Relaxed structures: Si0.8125Ge0.1875/Si0.90625Sn0.09375 on Si0.8125Ge0.1875(110)

Each layer is strained to the substrate's lattice, and an alloy is one quasirandom cell.

Bulk Si0.90625Sn0.09375, strained in its (110) plane (29 Si and 3 Sn atoms), relaxed in r2SCAN+rVV10:
32
Lattice="7.74 0 0 0 10.946 0 0 0 7.8711" pbc="T T T"
Si 3.893 0.035 1.006
Si 7.73 0.057 1.025
Si 5.819 4.049 1.018
Si 1.911 4.061 1.005
Si 0.003 5.423 1.006
Si 5.83 9.593 1.016
Si 3.858 5.326 1.12
Si 1.928 9.697 1.118
Si 5.804 8.11 2.839
Si 3.875 1.421 2.933
Si 7.734 1.415 2.935
Si 1.913 2.738 2.935
Si 5.824 2.725 2.95
Si 0.015 6.809 2.932
Si 3.849 6.805 2.927
Si 1.931 8.221 2.943
Si 3.878 5.357 4.778
Si 1.924 9.71 4.77
Si 3.788 0.135 4.898
Si 0.087 0.158 4.886
Si 5.818 4.05 4.882
Si 1.911 4.071 4.898
Si 7.718 5.453 4.9
Sn 5.822 9.577 4.908
Si 0.018 1.394 6.906
Si 3.851 1.391 6.905
Si 5.802 2.742 6.886
Si 1.935 2.768 6.904
Sn 3.948 6.703 6.902
Si 7.667 6.709 6.91
Sn 1.831 8.339 6.875
Si 5.926 8.204 7.021

A superlattice of the two layers (12 Ge, 110 Si and 6 Sn atoms), relaxed in r2SCAN:
128
Lattice="7.74 0 0 0 10.946 0 0 0 31.1975" pbc="T T T"
Si 3.899 0.03 0.924
Si 7.726 0.094 0.987
Si 5.83 4.018 0.982
Si 1.909 4.057 0.992
Si 7.727 5.418 0.968
Si 5.841 9.61 1.001
Si 3.88 5.302 1.134
Si 1.921 9.733 1.069
Ge 3.889 1.385 2.909
Si 1.902 2.732 2.924
Si 3.903 6.812 2.922
Si 7.712 6.815 2.878
Ge 1.939 8.188 2.888
Si 5.807 8.193 2.882
Si 7.729 1.381 2.953
Si 5.844 2.752 2.954
Si 1.94 4.146 4.813
Si 7.739 5.491 4.843
Si 7.735 10.93 4.835
Si 3.88 0.005 4.865
Si 5.803 4.136 4.861
Si 3.875 5.501 4.872
Ge 5.802 9.54 4.858
Ge 1.942 9.564 4.897
Si 3.9 1.361 6.781
Ge 7.71 1.358 6.783
Ge 1.961 2.762 6.773
Si 5.783 2.763 6.783
Si 0.003 6.83 6.794
Si 3.869 6.829 6.821
Si 1.934 8.18 6.835
Si 5.808 8.175 6.821
Si 1.933 4.125 8.738
Si 5.806 4.102 8.719
Si 3.876 5.455 8.733
Si 7.734 5.46 8.714
Si 1.935 9.591 8.706
Si 5.806 9.562 8.721
Si 3.879 10.929 8.696
Si 7.733 10.928 8.743
Si 7.739 1.379 10.646
Si 1.909 2.759 10.648
Si 3.897 6.81 10.645
Si 7.713 6.811 10.647
Ge 1.939 8.184 10.635
Si 5.801 8.178 10.619
Ge 3.87 1.381 10.651
Si 5.83 2.758 10.653
Si 3.883 0.022 12.619
Si 7.727 0.023 12.563
Si 1.931 4.128 12.563
Si 5.806 4.102 12.595
Si 3.876 5.467 12.573
Si 7.731 5.475 12.596
Ge 1.933 9.598 12.617
Ge 5.806 9.56 12.566
Ge 7.702 1.35 14.541
Ge 1.957 2.744 14.523
Si 5.779 2.765 14.541
Si 3.87 6.837 14.495
Si 7.737 6.836 14.532
Si 1.933 8.185 14.538
Si 5.805 8.19 14.522
Si 3.901 1.354 14.552
Si 3.856 5.487 16.419
Si 5.795 9.547 16.442
Si 1.941 9.552 16.447
Si 1.94 4.139 16.459
Si 5.795 4.14 16.457
Si 0.009 5.471 16.457
Si 3.869 10.929 16.48
Si 7.737 10.889 16.484
Si 0.007 1.413 18.326
Si 5.812 2.732 18.344
Si 5.8 8.1 18.286
Si 3.859 1.416 18.37
Si 1.922 2.766 18.36
Si 0.016 6.81 18.401
Si 3.845 6.808 18.353
Si 1.931 8.215 18.379
Si 3.88 5.33 20.183
Si 1.916 9.736 20.18
Si 0.087 0.195 20.309
Si 3.784 0.15 20.341
Si 5.821 4.022 20.306
Si 1.906 4.062 20.342
Si 7.712 5.439 20.346
Sn 5.827 9.603 20.331
Si 0.018 1.401 22.344
Si 3.849 1.394 22.346
Si 5.801 2.74 22.322
Si 1.935 2.77 22.349
Sn 3.951 6.705 22.3
Si 7.662 6.71 22.342
Sn 1.828 8.341 22.278
Si 5.927 8.215 22.441
Si 3.89 0.032 24.305
Si 7.731 0.055 24.324
Si 1.913 4.072 24.311
Si 5.817 4.057 24.316
Si 0.001 5.43 24.309
Si 5.829 9.593 24.318
Si 3.859 5.341 24.41
Si 1.927 9.691 24.404
Si 5.805 8.118 26.147
Si 3.874 1.42 26.226
Si 7.735 1.417 26.232
Si 1.915 2.742 26.236
Si 5.822 2.727 26.244
Si 0.013 6.815 26.231
Si 3.851 6.812 26.228
Si 1.931 8.221 26.234
Si 3.879 5.37 28.089
Si 1.924 9.704 28.063
Si 3.784 0.134 28.185
Si 0.09 0.156 28.182
Si 1.915 4.081 28.194
Si 5.816 4.057 28.173
Si 7.718 5.455 28.191
Sn 5.821 9.577 28.228
Si 0.024 1.409 30.19
Si 3.849 1.4 30.176
Si 5.804 2.738 30.166
Si 1.939 2.785 30.2
Sn 3.946 6.696 30.239
Si 7.666 6.701 30.202
Sn 1.826 8.337 30.177
Si 5.93 8.197 30.345
